Relaxed structures: Ia-3 Gd2O3(110) on P3121 Te(10-10)

2 cells of Gd2O3(110) on 6 of Te(10-10), with [001] along [2-42-3]; the film is strained by +2.1% and −3.8% in the plane and +0.8% along its normal. The learned potential PET-MAD placed the film on the substrate, for up to three pairs of terminations. DFT then relaxed up to 6 Å on each side of the interface, with the rest of the substrate held and the rest of the film rigid, and the same atoms of each slab alone.

The strained slab of Ia-3 Gd2O3(110) alone (80 Gd and 120 O atoms), relaxed in r2SCAN+rVV10:
200
Lattice="8.9331 5.9503 0 -8.9331 11.9007 0 0 0 30.72" pbc="T T F"
O -1.717 3.449 6.588
O 6.961 4.915 6.589
O -4.399 5.861 6.595
Gd 0.117 7.158 6.593
O -1.973 7.891 6.589
O -1.717 12.375 6.588
O -4.399 14.787 6.594
Gd 0.117 16.083 6.593
O 2.13 6.185 6.847
Gd 7.273 7.136 6.805
O -6.803 9.16 6.847
Gd -1.66 10.112 6.805
Gd 2.773 4.095 6.891
O 0.519 9.196 6.918
O -8.414 12.171 6.918
Gd 2.773 13.021 6.891
Gd 5.026 9.712 7.036
Gd -3.908 12.687 7.036
O 5.131 7.442 7.088
O -3.803 10.418 7.088
Gd -2.976 6.826 8.233
Gd -2.976 15.751 8.233
O 1.329 3.301 8.277
O 1.329 12.227 8.277
O -0.61 6.241 8.411
O -0.61 15.166 8.411
Gd 3.548 6.988 8.519
O 3.293 9.227 8.494
Gd -5.386 9.963 8.519
O -5.64 12.202 8.494
Gd -0.864 3.974 8.596
Gd -0.864 12.9 8.596
O 3.852 4.689 8.696
O -5.082 7.664 8.696
Gd 1.22 1.118 8.87
O -1.098 1.732 8.863
O -3.054 4.612 8.906
Gd 1.22 10.044 8.87
O -1.098 10.657 8.863
O -3.054 13.538 8.907
Gd 2.279 4.185 10.315
O 6.608 4.614 10.341
O -2.325 7.589 10.341
O 4.94 7.598 10.347
O -3.993 10.574 10.347
Gd 2.279 13.111 10.315
O 2.199 6.485 10.461
O -6.734 9.46 10.461
Gd 4.391 9.771 10.512
Gd -4.542 12.746 10.512
Gd -0.09 6.768 10.559
O 0.333 8.932 10.628
O -8.6 11.907 10.628
Gd -0.09 15.694 10.559
O 2.435 1.995 10.684
O 0.048 4.444 10.703
O 2.435 10.92 10.684
O 0.048 13.37 10.703
Gd 7.033 6.792 10.772
Gd -1.9 9.768 10.772
O -3.216 4.718 12.102
O -3.216 13.644 12.102
O 3.53 4.458 12.178
Gd 3.724 6.755 12.171
O -5.403 7.434 12.178
Gd -5.209 9.73 12.171
Gd 1.333 0.997 12.431
O -0.756 1.992 12.373
Gd 5.798 3.973 12.429
Gd -3.135 6.948 12.429
Gd 1.333 9.923 12.431
O -0.756 10.917 12.373
O 3.419 8.93 12.491
O -5.514 11.905 12.491
Gd -1.064 4.167 12.69
O -0.867 6.464 12.683
Gd -1.064 13.093 12.69
O -0.867 15.389 12.683
O 5.878 6.202 12.759
O -3.055 9.177 12.759
Gd 4.539 10.076 14.091
Gd -4.394 13.051 14.091
O 2.654 6.447 14.175
O 0.247 8.916 14.183
O -6.279 9.422 14.175
O -8.686 11.891 14.183
O 2.325 1.982 14.251
Gd 2.746 4.155 14.324
O 2.325 10.907 14.251
Gd 2.746 13.081 14.324
O 0.446 4.448 14.416
Gd 7.216 7.09 14.353
Gd -1.718 10.065 14.353
O 0.446 13.374 14.416
O -2.299 3.318 14.524
O 4.949 3.326 14.479
O -3.984 6.301 14.479
O -2.299 12.243 14.524
Gd 0.388 6.745 14.585
Gd 0.388 15.671 14.585
O 5.763 6.307 15.929
O -3.17 9.282 15.929
O 3.809 9.191 16.035
Gd 1.488 9.764 16.012
O -5.124 12.167 16.035
Gd -7.445 12.739 16.012
O -1.219 6.218 16.13
O -1.219 15.144 16.13
Gd -0.902 3.971 16.249
Gd 3.563 6.949 16.249
Gd -5.37 9.924 16.249
Gd -0.902 12.896 16.249
O -0.584 1.724 16.37
O -0.584 10.649 16.37
Gd 5.642 4.132 16.484
O 3.321 4.705 16.461
Gd -3.291 7.108 16.484
O -5.613 7.681 16.461
O 1.365 7.588 16.57
O -7.568 10.563 16.57
Gd 6.739 7.149 17.912
Gd -2.194 10.124 17.912
O 2.181 1.645 18.017
O 0.496 4.628 17.973
O 2.181 10.571 18.017
O 0.496 13.553 17.973
O -2.251 3.498 18.083
Gd -0.087 6.803 18.145
O -2.251 12.423 18.083
Gd -0.087 15.729 18.145
O -4.131 5.965 18.246
Gd 4.385 9.741 18.173
Gd -4.548 12.716 18.173
O -4.131 14.891 18.246
O 6.88 4.98 18.314
O 4.474 7.449 18.324
O -2.053 7.955 18.314
O -4.459 10.425 18.324
Gd 2.594 3.821 18.407
Gd 2.594 12.746 18.407
O -0.911 1.482 19.743
O 1.272 7.67 19.679
O -0.911 10.408 19.743
O -7.661 10.645 19.679
Gd -0.73 3.772 19.757
Gd -0.73 12.698 19.757
Gd 1.334 1.001 19.994
Gd 5.792 3.96 20.009
O 3.718 4.976 19.99
Gd -3.141 6.935 20.009
O -5.215 7.951 19.99
Gd 1.334 9.927 19.994
O -1.057 5.938 20.058
O -1.057 14.863 20.058
Gd 3.387 7.15 20.247
Gd -5.546 10.125 20.247
O 3.574 9.436 20.294
O -5.359 12.411 20.294
O 1.433 3.236 20.353
O 1.433 12.162 20.353
O -1.875 3.448 21.688
Gd 0.033 7.07 21.661
O -1.875 12.373 21.688
Gd 0.033 15.996 21.661
O 6.791 4.966 21.752
O -4.217 5.932 21.771
O -2.142 7.941 21.752
O -4.217 14.858 21.771
Gd 7.185 7.117 21.884
Gd -1.748 10.092 21.884
O 0.464 0.333 21.975
Gd 2.777 4.12 22.005
O 4.883 7.445 22.021
O 0.464 9.258 21.975
O -4.05 10.42 22.021
Gd 2.777 13.045 22.005
O 2.168 6.305 22.095
O -6.765 9.28 22.095
Gd 4.772 9.734 22.293
Gd -4.161 12.709 22.293
O 1.264 3.284 23.379
O 1.264 12.21 23.379
O -0.73 6.148 23.46
Gd -2.969 6.707 23.46
O -0.73 15.073 23.46
Gd -2.969 15.632 23.46
Gd -0.983 3.963 23.623
Gd 3.527 6.938 23.607
Gd -5.406 9.913 23.607
Gd -0.983 12.889 23.623
O 3.051 9.095 23.69
O -5.882 12.071 23.69
Gd 1.091 1.243 23.792
O 4.139 4.909 23.803
O -4.794 7.884 23.803
Gd 1.091 10.169 23.792
O -1.052 1.702 23.918
O -1.052 10.627 23.918
O -3.035 4.609 23.997
O -3.035 13.535 23.997

The interface (80 Gd, 120 O and 108 Te atoms), relaxed in r2SCAN+rVV10:
308
Lattice="8.9331 5.9503 0 -8.9331 11.9007 0 0 0 56" pbc="T T F"
Te -1.718 5.838 7.443
Te 2.749 5.838 7.443
Te 7.215 5.838 7.443
Te -6.184 11.788 7.443
Te -1.718 11.788 7.443
Te 2.749 11.788 7.443
Te 1.069 1.902 8.356
Te -3.398 7.852 8.356
Te 1.069 7.852 8.356
Te 5.535 7.852 8.356
Te -3.398 13.802 8.356
Te 1.069 13.802 8.356
Te -1.65 3.876 9.468
Te 2.817 3.876 9.468
Te -6.116 9.827 9.468
Te -1.65 9.827 9.468
Te 2.817 9.826 9.468
Te -1.65 15.777 9.468
Te -3.894 5.936 11.364
Te 0.573 5.936 11.364
Te 5.039 5.936 11.364
Te -8.361 11.886 11.364
Te -3.894 11.886 11.364
Te 0.573 11.886 11.364
Te -1.185 1.983 12.377
Te -5.651 7.934 12.377
Te -1.185 7.934 12.377
Te 3.282 7.934 12.377
Te -5.651 13.884 12.377
Te -1.185 13.884 12.377
Te 0.592 3.967 13.403
Te 5.059 3.967 13.403
Te -3.874 9.917 13.403
Te 0.592 9.917 13.403
Te 5.059 9.917 13.403
Te 0.592 15.868 13.403
Te -1.641 5.95 15.219
Te 2.826 5.95 15.219
Te 7.292 5.95 15.219
Te -6.107 11.901 15.219
Te -1.641 11.901 15.219
Te 2.826 11.901 15.219
Te 1.048 1.983 16.245
Te -3.418 7.934 16.245
Te 1.048 7.934 16.245
Te 5.515 7.934 16.245
Te -3.418 13.884 16.245
Te 1.048 13.884 16.245
Te -1.641 3.967 17.271
Te 2.826 3.967 17.271
Te -6.107 9.917 17.271
Te -1.641 9.917 17.271
Te 2.826 9.917 17.271
Te -1.641 15.868 17.271
Te -3.874 5.95 19.087
Te 0.592 5.95 19.087
Te 5.059 5.95 19.087
Te -8.341 11.901 19.087
Te -3.874 11.901 19.087
Te 0.592 11.901 19.087
Te -1.185 1.983 20.113
Te -5.651 7.934 20.113
Te -1.185 7.934 20.113
Te 3.282 7.934 20.113
Te -5.651 13.884 20.113
Te -1.185 13.884 20.113
Te 0.592 3.967 21.139
Te 5.059 3.967 21.139
Te -3.874 9.917 21.139
Te 0.592 9.917 21.139
Te 5.059 9.917 21.139
Te 0.592 15.868 21.139
Te -1.641 5.95 22.955
Te 2.826 5.95 22.955
Te 7.292 5.95 22.955
Te -6.107 11.901 22.955
Te -1.641 11.901 22.955
Te 2.826 11.901 22.955
Te 1.048 1.983 23.982
Te -3.418 7.934 23.982
Te 1.048 7.934 23.982
Te 5.515 7.934 23.982
Te -3.418 13.884 23.982
Te 1.048 13.884 23.982
Te -1.641 3.948 25.001
Te 2.831 3.949 24.956
Te -6.096 9.916 25.017
Te -1.632 9.925 24.979
Te 2.799 9.931 25.008
Te -1.603 15.904 25.024
Te 0.618 5.985 26.657
Te -3.859 11.944 26.722
Te -8.134 11.803 26.817
Te -3.971 5.985 26.926
Te 0.591 12.028 26.887
Te 5.126 5.933 26.972
Te -1.289 7.778 27.739
Te -1.012 1.859 27.834
Te -5.777 13.74 27.843
Te 3.365 7.908 28.044
Te -5.706 7.992 28.028
Te -1 14.068 28.126
Te 0.741 3.915 28.556
Te -3.685 9.891 28.597
Te 0.161 10.006 28.769
Te 4.773 4.045 28.989
Te 4.963 9.989 29.045
Te 0.699 15.972 29.424
O 0.055 15.212 31.195
Gd 1.983 1.403 31.31
O 2.209 3.59 31.342
O -0.033 6.332 31.279
Gd 2.138 10.338 31.344
O 2.217 12.578 31.34
O -6.646 11.05 31.401
O 6.299 5.981 31.523
O -2.709 8.981 31.506
Gd -0.065 4.164 31.641
Gd 4.404 7.08 31.588
O 2.479 8.197 31.595
Gd -0.025 12.938 31.61
Gd -4.539 10.128 31.67
Gd -2.071 6.892 31.799
Gd -2.133 15.796 31.829
O 0.014 1.843 31.939
O -2.25 4.613 31.885
O 0.108 10.733 32.011
O -2.163 13.513 31.962
Gd 1.201 7.023 33.014
Gd 1.21 15.919 33.127
O 5.443 8.083 33.212
O -5.848 13.469 33.211
O 3.415 6.122 33.258
Gd 7.43 6.943 33.31
O -5.546 9.156 33.322
Gd -1.482 9.917 33.341
O 3.131 10.593 33.279
O -3.47 11.077 33.265
Gd 2.987 3.942 33.376
Gd 3.018 12.891 33.395
O 5.277 3.651 33.51
O -3.652 6.642 33.537
O 0.76 13.742 33.538
O -0.929 16.634 33.535
O 0.807 4.816 33.578
O -0.937 7.756 33.559
Gd 5.383 10.29 33.661
Gd -3.55 13.269 33.679
O -0.051 1.785 34.998
O -0.058 10.718 35.009
Gd 4.226 7.259 35.083
O 1.912 7.83 35.09
Gd -4.677 10.244 35.13
O -7.029 10.803 35.101
O -1.974 4.858 35.226
O -1.983 13.793 35.239
Gd -2.296 7.112 35.325
Gd 2.151 10.073 35.316
Gd -6.791 13.056 35.318
Gd -2.308 16.047 35.337
O 6.317 6.389 35.416
O -2.612 9.37 35.429
O 2.421 3.383 35.531
O 2.397 12.333 35.531
Gd 0.09 3.975 35.557
Gd 0.083 12.896 35.559
O 4.368 9.415 35.651
O -4.572 12.405 35.658
O -3.699 6.452 37.046
Gd 7.924 6.907 36.986
Gd -1.009 9.882 36.986
O -3.699 15.378 37.046
O 3.549 6.459 37.091
O -5.384 9.434 37.091
Gd -3.116 4.277 37.218
Gd 1.345 7.29 37.246
O -0.952 7.582 37.156
Gd -7.588 10.265 37.246
Gd -3.116 13.202 37.218
O -0.952 16.508 37.156
O 0.928 5.115 37.319
O 0.928 14.04 37.319
O -1.15 3.125 37.387
O 1.256 9.581 37.398
O -1.15 12.05 37.387
O -7.678 12.556 37.398
Gd 3.136 4.284 37.48
Gd 3.136 13.21 37.48
O 4.48 9.337 38.811
O -4.454 12.312 38.811
Gd 6.473 4.325 38.88
O 6.667 6.622 38.887
Gd -2.461 7.301 38.88
O -2.266 9.597 38.887
O 2.019 3.138 39.082
Gd -0.07 4.132 39.14
Gd 4.399 7.107 39.138
Gd -4.534 10.082 39.138
O 2.019 12.063 39.082
Gd -0.07 13.058 39.14
O -2.155 5.126 39.2
O -2.155 14.051 39.2
O 2.131 7.591 39.392
Gd 2.327 9.888 39.399
O -6.802 10.566 39.392
Gd -6.606 12.863 39.399
O 4.319 4.878 39.468
O -4.614 7.854 39.468
Gd 5.658 9.929 40.8
Gd -3.275 12.905 40.8
O 1.016 5.139 40.892
O -1.391 7.608 40.883
O 1.016 14.064 40.892
O -1.391 16.534 40.883
O -1.062 3.148 40.96
Gd 7.451 6.925 41.033
Gd -1.482 9.9 41.033
O -1.061 12.073 40.96
O 0.817 0.681 41.125
Gd 2.981 3.99 41.062
O 0.817 9.607 41.125
Gd 2.981 12.915 41.062
O 5.248 7.754 41.188
O -3.685 10.729 41.188
O 3.562 10.737 41.233
O -5.371 13.713 41.233
Gd 0.875 7.31 41.294
Gd 0.875 16.235 41.294
O 4.433 4.773 42.638
O -4.5 7.748 42.638
Gd -0.224 4.291 42.721
O -2.545 4.864 42.744
Gd -0.224 13.216 42.721
O -2.545 13.789 42.744
O 2.482 7.837 42.839
O -6.451 10.812 42.839
Gd -2.3 7.106 42.958
Gd 2.165 10.084 42.958
Gd -6.768 13.06 42.958
Gd -2.3 16.032 42.958
O 1.848 3.406 43.079
O 1.848 12.332 43.079
O 6.876 6.374 43.17
Gd 4.555 6.947 43.194
O -2.057 9.35 43.17
Gd -4.378 9.923 43.194
O -0.102 6.467 43.279
O -0.102 15.392 43.279
O 0.751 0.499 44.613
Gd 3.481 3.941 44.572
O 0.751 9.425 44.613
Gd 3.481 12.867 44.572
O -0.923 3.449 44.667
O 3.54 10.548 44.725
O -0.923 12.374 44.667
O -5.393 13.524 44.725
Gd -3.123 4.314 44.822
Gd 1.375 7.238 44.795
Gd -7.558 10.213 44.795
Gd -3.124 13.239 44.822
O 5.401 8.104 44.923
O -3.532 11.079 44.923
O 3.337 6.108 44.981
O -3.194 6.622 45.009
Gd 7.589 7.26 45.037
O -5.596 9.083 44.981
Gd -1.344 10.236 45.037
O -3.194 15.547 45.009
O 2.148 3.616 46.356
O 0.027 6.325 46.378
Gd 1.993 10.242 46.412
O 2.148 12.542 46.356
Gd -6.94 13.218 46.412
O 0.027 15.25 46.378
Gd -0.077 4.11 46.719
O 6.464 6.122 46.664
O 2.28 8.099 46.717
O -2.469 9.098 46.664
O -6.653 11.074 46.717
Gd -0.077 13.036 46.719
Gd 4.349 7.13 46.815
Gd -4.584 10.106 46.815
O -2.335 4.608 46.948
O -2.335 13.533 46.948
O -0.154 1.872 47.051
Gd -2.153 6.923 47.052
O -0.154 10.797 47.051
Gd -2.154 15.848 47.052
Gd 1.141 6.836 48.231
Gd 1.141 15.761 48.231
O 3.25 6.056 48.309
O -5.683 9.031 48.309
O 3.139 10.57 48.274
O -5.794 13.545 48.274
Gd 2.936 3.956 48.383
Gd 7.415 6.924 48.419
Gd -1.518 9.899 48.419
Gd 2.936 12.882 48.383
O 5.191 3.558 48.507
O -3.742 6.533 48.507
O 5.612 8.158 48.49
O -3.321 11.133 48.49
O 0.817 4.685 48.647
Gd 5.197 10.304 48.599
Gd -3.736 13.279 48.599
O 0.817 13.61 48.647
O -0.743 7.924 48.669
O -0.743 16.849 48.669

The strained slab of Ia-3 Gd2O3(110) alone (80 Gd and 120 O atoms), relaxed in r2SCAN+rVV10:
200
Lattice="8.9331 5.9503 0 -8.9331 11.9007 0 0 0 30.72" pbc="T T F"
O 2.276 3.705 6.637
O 0.019 6.422 6.581
O 2.276 12.631 6.637
O 0.019 15.348 6.581
Gd 2.054 1.511 6.725
Gd 2.054 10.436 6.725
O 6.316 6.072 6.806
O 2.534 8.282 6.783
O -2.617 9.047 6.806
O -6.399 11.257 6.782
Gd 0.027 4.269 6.956
Gd 4.476 7.206 6.99
Gd -4.457 10.182 6.989
Gd 0.027 13.194 6.956
O -2.177 4.679 7.236
Gd -2.012 6.975 7.169
O -2.177 13.605 7.236
Gd -2.012 15.9 7.169
O 0.055 1.946 7.258
O 0.055 10.871 7.258
Gd 1.258 7.127 8.316
Gd 1.258 16.053 8.316
O 3.448 6.254 8.609
O 5.505 8.183 8.585
O -5.485 9.229 8.609
O 3.125 10.657 8.596
O -3.428 11.159 8.585
O -5.808 13.633 8.596
Gd 3.052 4.055 8.718
Gd 7.491 7.046 8.66
Gd -1.442 10.021 8.66
Gd 3.053 12.981 8.718
O 5.319 3.752 8.873
O 0.847 4.924 8.882
O -3.614 6.727 8.873
O -0.871 7.848 8.895
O 0.847 13.85 8.882
O -0.871 16.774 8.895
Gd 5.428 10.394 8.998
Gd -3.505 13.369 8.998
O -0.008 1.892 10.325
O -0.008 10.817 10.325
Gd 4.273 7.363 10.443
O 1.951 7.929 10.41
Gd -4.66 10.338 10.443
O -6.982 10.904 10.41
O -1.934 4.959 10.555
O -1.934 13.884 10.555
Gd -2.255 7.217 10.665
Gd 2.191 10.172 10.665
Gd -6.742 13.147 10.665
Gd -2.255 16.143 10.665
O 6.359 6.49 10.758
O -2.574 9.466 10.758
O 2.452 3.5 10.859
Gd 0.133 4.077 10.884
O 2.452 12.426 10.859
Gd 0.133 13.003 10.884
O 4.408 9.521 10.984
O -4.525 12.496 10.984
Gd 7.966 7.004 12.315
Gd -0.967 9.979 12.315
O 5.277 3.575 12.376
O -3.657 6.55 12.376
O 3.591 6.557 12.42
O -5.342 9.532 12.42
Gd -3.074 4.375 12.547
O -0.91 7.68 12.485
Gd -3.074 13.3 12.547
O -0.91 16.606 12.485
O 0.97 5.213 12.648
Gd 1.387 7.388 12.575
Gd -7.546 10.363 12.575
O 0.97 14.138 12.648
O -1.108 3.223 12.717
O 1.298 9.679 12.727
O -1.108 12.148 12.717
O -7.635 12.654 12.727
Gd 3.178 4.382 12.809
Gd 3.178 13.307 12.809
O 4.522 9.435 14.141
O -4.412 12.41 14.141
Gd 6.515 4.423 14.21
O 6.709 6.719 14.217
Gd -2.418 7.398 14.21
O -2.224 9.694 14.217
O 2.062 3.236 14.411
O 2.062 12.161 14.411
Gd -0.028 4.23 14.469
O -2.113 5.223 14.529
Gd 4.441 7.205 14.468
Gd -4.492 10.18 14.468
Gd -0.028 13.156 14.469
O -2.113 14.149 14.529
O 2.173 7.689 14.721
Gd 2.369 9.986 14.729
O -6.76 10.664 14.721
Gd -6.564 12.961 14.729
O 4.361 4.976 14.797
O -4.572 7.951 14.797
Gd 5.7 10.027 16.129
Gd -3.233 13.002 16.129
O 1.058 5.237 16.221
O -1.349 7.706 16.213
O 1.058 14.162 16.221
O -1.349 16.632 16.213
O -1.019 3.245 16.29
O -1.019 12.171 16.29
Gd 3.023 4.088 16.391
Gd 7.493 7.022 16.363
Gd -1.44 9.998 16.363
Gd 3.023 13.013 16.391
O 0.859 0.779 16.454
O 5.29 7.852 16.518
O 0.859 9.705 16.454
O -3.643 10.827 16.518
Gd 0.917 7.407 16.624
O 3.604 10.835 16.563
O -5.329 13.81 16.563
Gd 0.917 16.333 16.624
Gd -0.182 4.389 18.05
O 4.475 4.87 17.967
O -4.458 7.846 17.967
Gd -0.182 13.314 18.05
O -2.503 4.962 18.073
O -2.503 13.887 18.073
O 2.524 7.935 18.169
O -6.409 10.91 18.169
Gd -2.258 7.204 18.288
Gd 2.207 10.182 18.288
Gd -6.726 13.157 18.288
Gd -2.258 16.13 18.288
O 1.89 3.504 18.408
O 1.89 12.429 18.408
O 6.918 6.472 18.499
Gd 4.597 7.045 18.523
O -2.015 9.447 18.499
Gd -4.336 10.021 18.523
O -0.06 6.565 18.608
O -0.06 15.49 18.608
O 0.793 0.597 19.942
Gd 3.523 4.039 19.901
O 0.794 9.523 19.942
Gd 3.523 12.965 19.901
O -0.881 3.547 19.997
O -0.881 12.472 19.997
Gd 1.417 7.336 20.124
Gd -7.516 10.311 20.124
O 3.582 10.646 20.055
O -5.351 13.621 20.055
Gd -3.081 4.412 20.151
Gd -3.081 13.337 20.151
O 3.379 6.206 20.31
O -3.152 6.72 20.338
O 5.443 8.202 20.252
O -5.554 9.181 20.31
O -3.49 11.177 20.252
O -3.152 15.645 20.338
Gd 7.631 7.358 20.366
Gd -1.302 10.334 20.366
Gd 2.035 1.415 21.741
O 2.19 3.714 21.685
O 0.069 6.422 21.707
Gd 2.035 10.34 21.741
O 2.19 12.639 21.685
O 0.069 15.348 21.707
Gd -0.035 4.208 22.048
O 6.506 6.22 21.993
O 2.322 8.197 22.047
O -2.427 9.195 21.993
O -6.611 11.172 22.047
Gd -0.035 13.133 22.048
Gd 4.391 7.228 22.144
Gd -4.542 10.203 22.144
O -2.293 4.706 22.277
O -2.293 13.631 22.277
O -0.112 1.97 22.381
Gd -2.111 7.021 22.382
O -0.112 10.895 22.381
Gd -2.111 15.946 22.382
O 3.292 6.154 23.638
Gd 1.183 6.934 23.561
O -5.641 9.129 23.638
O 3.181 10.668 23.603
O -5.752 13.643 23.603
Gd 1.183 15.859 23.561
Gd 2.979 4.054 23.712
Gd 7.457 7.021 23.748
Gd -1.476 9.997 23.748
Gd 2.979 12.979 23.712
O 5.233 3.655 23.836
O -3.7 6.631 23.836
O 5.654 8.256 23.819
O -3.279 11.231 23.819
Gd 5.239 10.402 23.928
Gd -3.694 13.377 23.928
O 0.859 4.783 23.977
O -0.701 8.021 23.999
O 0.859 13.708 23.977
O -0.701 16.947 23.999
